Relaxed structures from a DFT study of SiN(CH3)2 adsorbed on Si-terminated PtSi(011) (axes b < a < c)

They can include metastable forms and reference structures, such as a clean host or a free molecule. Learned potentials proposed many of the starting structures, and made any amorphous part.

A slab (C2H6NPt48Si49), relaxed in rev-vdW-DF2 with the first 48 atoms held:
106
Lattice="13.2958 0 0 -5.9615 11.8844 0 0 0 25" pbc="T T F"
Si 6.135 1.099 6
Si 12.101 1.52 6
Si 1.321 4.07 6
Si 7.286 4.491 6
Si -3.494 7.041 6
Si 2.472 7.462 6
Si 4.988 10.012 6
Si -2.342 10.433 6
Pt 3.877 0.831 6.859
Pt 8.06 2.352 6.859
Pt -0.938 3.802 6.859
Pt 3.245 5.323 6.859
Pt 7.544 6.773 6.859
Pt -1.569 8.294 6.859
Pt 2.729 9.744 6.859
Pt 6.912 11.265 6.859
Pt 10.164 0.376 7.21
Pt 1.167 1.826 7.21
Pt 5.35 3.347 7.21
Pt 9.648 4.797 7.21
Pt 0.535 6.318 7.21
Pt 4.834 7.768 7.21
Pt -4.279 9.289 7.21
Pt 0.019 10.739 7.21
Si 7.906 0.108 8.069
Si 10.422 2.658 8.069
Si 3.091 3.079 8.069
Si 5.607 5.629 8.069
Si -1.723 6.051 8.069
Si 0.793 8.601 8.069
Si 6.758 9.022 8.069
Si -4.021 11.572 8.069
Si 4.608 0.151 9.099
Si 7.124 2.701 9.099
Si -0.206 3.122 9.099
Si 2.31 5.672 9.099
Si 8.275 6.093 9.099
Si -2.505 8.643 9.099
Si 3.461 9.065 9.099
Si 5.977 11.615 9.099
Pt 0.567 0.984 9.958
Pt 4.866 2.433 9.958
Pt 9.049 3.955 9.958
Pt 0.051 5.405 9.958
Pt 4.234 6.926 9.958
Pt 8.533 8.376 9.958
Pt -0.58 9.897 9.958
Pt 3.719 11.347 9.958
Pt 6.948 0.468 10.28
Pt 11.174 1.966 10.261
Pt 2.134 3.437 10.258
Pt 6.362 4.939 10.265
Pt -2.673 6.415 10.278
Pt 1.56 7.912 10.256
Pt 5.804 9.386 10.266
Pt -3.27 10.884 10.259
Si 2.845 1.298 11.124
Si 8.943 1.635 11.127
Si -1.967 4.258 11.12
Si 4.133 4.601 11.118
Si 6.503 7.24 11.123
Si -0.693 7.62 11.081
Si 1.699 10.215 11.13
Si 7.793 10.557 11.119
Si -0.428 1.237 12.296
Si 5.535 1.616 12.297
Si 8.039 4.16 12.293
Si 0.747 4.598 12.284
Si 3.243 7.157 12.274
Si 9.143 7.572 12.264
Si -1.588 10.116 12.293
Si 4.387 10.567 12.287
Pt 10.556 0.993 13.042
Pt 5.724 3.934 13.042
Pt 0.895 6.938 12.964
Pt 5.207 8.37 13.044
Pt -3.938 9.898 13.024
Pt 1.548 2.425 13.067
Pt 9.997 5.358 13.075
Pt 0.377 11.287 13.098
Pt 3.576 0.415 13.204
Pt 7.826 1.857 13.207
Pt -1.225 3.44 13.249
Pt 3.036 4.863 13.2
Pt 7.234 6.352 13.202
Pt -1.907 7.831 13.169
Pt 2.455 9.341 13.209
Pt 6.679 10.817 13.201
Si -0.98 5.774 14.044
Si 1.291 0.161 14.167
Si 3.83 2.704 14.174
Si 9.761 3.115 14.16
Si 4.965 6.105 14.176
Si 7.463 8.654 14.169
Si 0.218 9.03 14.21
Si 2.688 11.619 14.181
Si -1.547 8.177 15.648
N -0.893 6.215 15.846
H 1.209 6.521 15.88
H 10.37 5.695 16.209
C 0.43 6.065 16.505
H 0.664 4.997 16.646
H -1.733 4.45 16.696
C -1.937 5.533 16.66
H 0.4 6.567 17.484
H -1.931 5.943 17.68

A slab (C2H6NPt48Si49), relaxed in rev-vdW-DF2 with the first 48 atoms held:
106
Lattice="13.2958 0 0 -5.9615 11.8844 0 0 0 25" pbc="T T F"
Si 6.135 1.099 6
Si 12.101 1.52 6
Si 1.321 4.07 6
Si 7.286 4.491 6
Si -3.494 7.041 6
Si 2.472 7.462 6
Si 4.988 10.012 6
Si -2.342 10.433 6
Pt 3.877 0.831 6.859
Pt 8.06 2.352 6.859
Pt -0.938 3.802 6.859
Pt 3.245 5.323 6.859
Pt 7.544 6.773 6.859
Pt -1.569 8.294 6.859
Pt 2.729 9.744 6.859
Pt 6.912 11.265 6.859
Pt 10.164 0.376 7.21
Pt 1.167 1.826 7.21
Pt 5.35 3.347 7.21
Pt 9.648 4.797 7.21
Pt 0.535 6.318 7.21
Pt 4.834 7.768 7.21
Pt -4.279 9.289 7.21
Pt 0.019 10.739 7.21
Si 7.906 0.108 8.069
Si 10.422 2.658 8.069
Si 3.091 3.079 8.069
Si 5.607 5.629 8.069
Si -1.723 6.051 8.069
Si 0.793 8.601 8.069
Si 6.758 9.022 8.069
Si -4.021 11.572 8.069
Si 4.608 0.151 9.099
Si 7.124 2.701 9.099
Si -0.206 3.122 9.099
Si 2.31 5.672 9.099
Si 8.275 6.093 9.099
Si -2.505 8.643 9.099
Si 3.461 9.065 9.099
Si 5.977 11.615 9.099
Pt 0.567 0.984 9.958
Pt 4.866 2.433 9.958
Pt 9.049 3.955 9.958
Pt 0.051 5.405 9.958
Pt 4.234 6.926 9.958
Pt 8.533 8.376 9.958
Pt -0.58 9.897 9.958
Pt 3.719 11.347 9.958
Pt 6.952 0.478 10.266
Pt 11.173 1.969 10.268
Pt 2.138 3.444 10.262
Pt 6.363 4.93 10.263
Pt -2.673 6.413 10.259
Pt 1.543 7.907 10.255
Pt 5.784 9.38 10.292
Pt -3.27 10.878 10.281
Si 6.559 7.24 11.048
Si 2.848 1.304 11.126
Si 8.941 1.639 11.125
Si -1.967 4.271 11.12
Si 4.128 4.602 11.106
Si -0.687 7.585 11.124
Si 1.684 10.216 11.12
Si 7.794 10.553 11.121
Si -0.419 1.239 12.297
Si 5.52 1.654 12.301
Si 8.061 4.173 12.275
Si 0.721 4.632 12.291
Si 3.21 7.191 12.284
Si 9.219 7.589 12.275
Si -1.585 10.142 12.301
Si 4.376 10.592 12.254
Pt 10.546 0.994 13.044
Pt 1.554 2.457 13.045
Pt 10.035 5.396 13.041
Pt 0.391 11.357 13.049
Pt 5.727 3.944 13.093
Pt 7.273 6.361 13.117
Pt 0.911 6.931 13.059
Pt 5.194 8.424 13.061
Pt -3.915 9.876 13.1
Pt 3.567 0.425 13.206
Pt 7.836 1.91 13.213
Pt -1.229 3.404 13.203
Pt 3.048 4.888 13.211
Pt -1.787 7.848 13.21
Pt 2.414 9.364 13.204
Pt 6.696 10.841 13.191
Si 5.026 6.133 14.014
Si 1.287 0.185 14.169
Si 3.811 2.709 14.189
Si 9.784 3.147 14.176
Si -0.999 5.691 14.173
Si 7.54 8.613 14.198
Si 0.143 9.104 14.185
Si 2.678 11.649 14.165
Si 5.523 8.652 15.56
N 4.997 6.663 15.789
H 2.949 7.264 15.765
H 6.926 5.875 16.197
C 3.635 6.678 16.394
H 3.25 5.649 16.473
C 5.934 5.914 16.664
H 5.568 4.886 16.822
H 3.686 7.133 17.395
H 6.005 6.432 17.634

A slab (C2H6NPt48Si49), relaxed in rev-vdW-DF2 with the first 48 atoms held:
106
Lattice="13.2958 0 0 -5.9615 11.8844 0 0 0 25" pbc="T T F"
Si 6.135 1.099 6
Si 12.101 1.52 6
Si 1.321 4.07 6
Si 7.286 4.491 6
Si -3.494 7.041 6
Si 2.472 7.462 6
Si 4.988 10.012 6
Si -2.342 10.433 6
Pt 3.877 0.831 6.859
Pt 8.06 2.352 6.859
Pt -0.938 3.802 6.859
Pt 3.245 5.323 6.859
Pt 7.544 6.773 6.859
Pt -1.569 8.294 6.859
Pt 2.729 9.744 6.859
Pt 6.912 11.265 6.859
Pt 10.164 0.376 7.21
Pt 1.167 1.826 7.21
Pt 5.35 3.347 7.21
Pt 9.648 4.797 7.21
Pt 0.535 6.318 7.21
Pt 4.834 7.768 7.21
Pt -4.279 9.289 7.21
Pt 0.019 10.739 7.21
Si 7.906 0.108 8.069
Si 10.422 2.658 8.069
Si 3.091 3.079 8.069
Si 5.607 5.629 8.069
Si -1.723 6.051 8.069
Si 0.793 8.601 8.069
Si 6.758 9.022 8.069
Si -4.021 11.572 8.069
Si 4.608 0.151 9.099
Si 7.124 2.701 9.099
Si -0.206 3.122 9.099
Si 2.31 5.672 9.099
Si 8.275 6.093 9.099
Si -2.505 8.643 9.099
Si 3.461 9.065 9.099
Si 5.977 11.615 9.099
Pt 0.567 0.984 9.958
Pt 4.866 2.433 9.958
Pt 9.049 3.955 9.958
Pt 0.051 5.405 9.958
Pt 4.234 6.926 9.958
Pt 8.533 8.376 9.958
Pt -0.58 9.897 9.958
Pt 3.719 11.347 9.958
Pt 6.356 4.948 10.25
Pt 6.968 0.474 10.286
Pt 11.167 1.972 10.262
Pt 2.135 3.449 10.287
Pt -2.67 6.412 10.277
Pt 1.55 7.908 10.253
Pt 5.808 9.389 10.264
Pt -3.265 10.885 10.258
Si 2.826 1.301 11.116
Si -1.949 4.266 11.117
Si 4.104 4.648 11.116
Si 6.522 7.244 11.124
Si -0.67 7.571 11.129
Si 1.72 10.205 11.126
Si 7.803 10.55 11.122
Si 8.933 1.649 11.219
Si 5.568 1.599 12.198
Si -0.394 1.216 12.299
Si 8.121 4.19 12.264
Si 0.781 4.603 12.291
Si 3.263 7.154 12.313
Si 9.237 7.58 12.299
Si -1.559 10.111 12.284
Si 4.408 10.559 12.284
Pt 5.822 3.974 12.927
Pt 10.55 0.992 13.035
Pt 0.952 6.913 13.037
Pt 5.242 8.368 13.04
Pt -3.877 9.892 13.023
Pt 0.416 11.315 13.021
Pt 1.571 2.401 13.122
Pt 10.07 5.381 13.068
Pt 3.599 0.415 13.17
Pt -1.169 3.401 13.194
Pt 7.293 6.384 13.2
Pt -1.761 7.82 13.215
Pt 2.466 9.347 13.212
Pt 6.709 10.811 13.205
Pt 3.09 4.848 13.262
Pt 7.81 1.892 13.523
Si 3.887 2.674 14.15
Si 1.32 0.139 14.18
Si 9.863 3.149 14.153
Si -0.931 5.69 14.208
Si 5.011 6.124 14.162
Si 7.519 8.668 14.19
Si 0.176 9.081 14.153
Si 2.754 11.604 14.253
Si 6.105 2.659 15.044
H 8.433 3.423 16.501
N 6.323 3.432 16.556
H 4.254 3.467 16.982
H 7.705 4.989 16.95
C 7.61 3.892 17.059
H 5.111 4.994 17.321
C 5.194 3.892 17.358
H 7.717 3.635 18.126
H 5.326 3.586 18.41

A slab (C2H6NPt48Si49), relaxed in rev-vdW-DF2 with the first 48 atoms held:
106
Lattice="13.2958 0 0 -5.9615 11.8844 0 0 0 25" pbc="T T F"
Si 6.135 1.099 6
Si 12.101 1.52 6
Si 1.321 4.07 6
Si 7.286 4.491 6
Si -3.494 7.041 6
Si 2.472 7.462 6
Si 4.988 10.012 6
Si -2.342 10.433 6
Pt 3.877 0.831 6.859
Pt 8.06 2.352 6.859
Pt -0.938 3.802 6.859
Pt 3.245 5.323 6.859
Pt 7.544 6.773 6.859
Pt -1.569 8.294 6.859
Pt 2.729 9.744 6.859
Pt 6.912 11.265 6.859
Pt 10.164 0.376 7.21
Pt 1.167 1.826 7.21
Pt 5.35 3.347 7.21
Pt 9.648 4.797 7.21
Pt 0.535 6.318 7.21
Pt 4.834 7.768 7.21
Pt -4.279 9.289 7.21
Pt 0.019 10.739 7.21
Si 7.906 0.108 8.069
Si 10.422 2.658 8.069
Si 3.091 3.079 8.069
Si 5.607 5.629 8.069
Si -1.723 6.051 8.069
Si 0.793 8.601 8.069
Si 6.758 9.022 8.069
Si -4.021 11.572 8.069
Si 4.608 0.151 9.099
Si 7.124 2.701 9.099
Si -0.206 3.122 9.099
Si 2.31 5.672 9.099
Si 8.275 6.093 9.099
Si -2.505 8.643 9.099
Si 3.461 9.065 9.099
Si 5.977 11.615 9.099
Pt 0.567 0.984 9.958
Pt 4.866 2.433 9.958
Pt 9.049 3.955 9.958
Pt 0.051 5.405 9.958
Pt 4.234 6.926 9.958
Pt 8.533 8.376 9.958
Pt -0.58 9.897 9.958
Pt 3.719 11.347 9.958
Pt 6.957 0.468 10.256
Pt 11.176 1.967 10.258
Pt 2.117 3.445 10.297
Pt 6.359 4.931 10.286
Pt -2.674 6.419 10.27
Pt 1.547 7.911 10.269
Pt 5.808 9.386 10.265
Pt -3.269 10.869 10.264
Si 2.867 1.296 11.036
Si 8.946 1.638 11.128
Si -1.981 4.27 11.12
Si 4.124 4.623 11.115
Si 6.514 7.243 11.124
Si -0.683 7.581 11.122
Si 1.708 10.211 11.121
Si 7.791 10.555 11.124
Si -0.43 1.23 12.297
Si 5.558 1.624 12.273
Si 8.032 4.193 12.301
Si 0.705 4.664 12.257
Si 3.252 7.2 12.289
Si 9.193 7.58 12.292
Si -1.562 10.114 12.268
Si 4.399 10.578 12.295
Pt 10.021 5.405 13.048
Pt 5.235 8.404 13.043
Pt 0.412 11.334 13.034
Pt 3.561 0.406 13.101
Pt 10.546 0.995 13.056
Pt 1.513 2.522 13.069
Pt 5.69 3.91 13.125
Pt 0.92 6.939 13.056
Pt -3.892 9.868 13.083
Pt 7.843 1.903 13.218
Pt -1.245 3.42 13.202
Pt 3.033 4.93 13.198
Pt 7.233 6.351 13.203
Pt -1.788 7.846 13.205
Pt 2.442 9.349 13.208
Pt 6.721 10.84 13.227
Si 3.756 2.677 14.033
Si 1.369 0.104 14.206
Si 9.774 3.156 14.174
Si -0.998 5.709 14.182
Si 4.963 6.149 14.171
Si 7.49 8.651 14.171
Si 0.159 9.091 14.18
Si 2.68 11.634 14.178
Si 1.27 2.13 15.531
N 3.331 2.438 15.826
H 3.996 0.419 15.913
H 2.856 4.486 16.178
C 4.02 1.327 16.531
C 3.44 3.677 16.642
H 5.07 1.597 16.729
H 4.493 3.993 16.709
H 3.505 1.134 17.485
H 3.048 3.483 17.651

A slab (C2H6NPt48Si49), relaxed in rev-vdW-DF2 with the first 48 atoms held:
106
Lattice="13.2958 0 0 -5.9615 11.8844 0 0 0 25" pbc="T T F"
Si 6.135 1.099 6
Si 12.101 1.52 6
Si 1.321 4.07 6
Si 7.286 4.491 6
Si -3.494 7.041 6
Si 2.472 7.462 6
Si 4.988 10.012 6
Si -2.342 10.433 6
Pt 3.877 0.831 6.859
Pt 8.06 2.352 6.859
Pt -0.938 3.802 6.859
Pt 3.245 5.323 6.859
Pt 7.544 6.773 6.859
Pt -1.569 8.294 6.859
Pt 2.729 9.744 6.859
Pt 6.912 11.265 6.859
Pt 10.164 0.376 7.21
Pt 1.167 1.826 7.21
Pt 5.35 3.347 7.21
Pt 9.648 4.797 7.21
Pt 0.535 6.318 7.21
Pt 4.834 7.768 7.21
Pt -4.279 9.289 7.21
Pt 0.019 10.739 7.21
Si 7.906 0.108 8.069
Si 10.422 2.658 8.069
Si 3.091 3.079 8.069
Si 5.607 5.629 8.069
Si -1.723 6.051 8.069
Si 0.793 8.601 8.069
Si 6.758 9.022 8.069
Si -4.021 11.572 8.069
Si 4.608 0.151 9.099
Si 7.124 2.701 9.099
Si -0.206 3.122 9.099
Si 2.31 5.672 9.099
Si 8.275 6.093 9.099
Si -2.505 8.643 9.099
Si 3.461 9.065 9.099
Si 5.977 11.615 9.099
Pt 0.567 0.984 9.958
Pt 4.866 2.433 9.958
Pt 9.049 3.955 9.958
Pt 0.051 5.405 9.958
Pt 4.234 6.926 9.958
Pt 8.533 8.376 9.958
Pt -0.58 9.897 9.958
Pt 3.719 11.347 9.958
Pt 6.936 0.484 10.256
Pt 11.17 1.959 10.292
Pt 2.139 3.45 10.267
Pt 6.36 4.94 10.265
Pt -2.674 6.416 10.261
Pt 1.538 7.901 10.269
Pt 5.812 9.383 10.255
Pt -3.267 10.877 10.259
Si 1.726 10.214 11.048
Si 2.833 1.302 11.108
Si 8.938 1.644 11.12
Si -1.97 4.274 11.129
Si 4.129 4.612 11.125
Si 6.523 7.24 11.114
Si -0.696 7.579 11.145
Si 7.8 10.551 11.124
Si -0.456 1.224 12.305
Si 5.519 1.692 12.26
Si 8.076 4.218 12.3
Si 0.697 4.617 12.294
Si 3.238 7.138 12.262
Si 9.222 7.607 12.299
Si -1.585 10.146 12.301
Si 4.408 10.547 12.271
Pt 1.528 2.44 13.037
Pt 5.736 3.97 13.048
Pt 10.052 5.445 13.049
Pt 5.221 8.358 13.02
Pt 0.383 11.412 12.96
Pt 10.521 0.937 13.137
Pt 0.895 6.894 13.08
Pt 2.444 9.317 13.098
Pt -3.898 9.901 13.068
Pt 3.557 0.447 13.185
Pt 7.854 1.938 13.196
Pt -1.258 3.387 13.213
Pt 3.018 4.878 13.209
Pt 7.258 6.373 13.198
Pt 6.699 10.812 13.207
Pt -1.755 7.894 13.281
Si 2.636 11.582 14.138
Si 1.291 0.188 14.176
Si 3.809 2.729 14.157
Si 9.769 3.167 14.191
Si -1.003 5.673 14.19
Si 4.971 6.119 14.157
Si 7.481 8.656 14.171
Si 0.244 9.073 14.18
Si 0.77 10.982 15.444
N -0.097 11.841 16.637
H 3.766 0.223 16.735
H 7.275 1.524 16.711
H 5.57 2.052 16.704
H -1.648 10.411 16.704
C 6.269 1.283 17.084
C -1.413 11.412 17.093
H 6.282 1.334 18.186
H -1.449 11.38 18.196
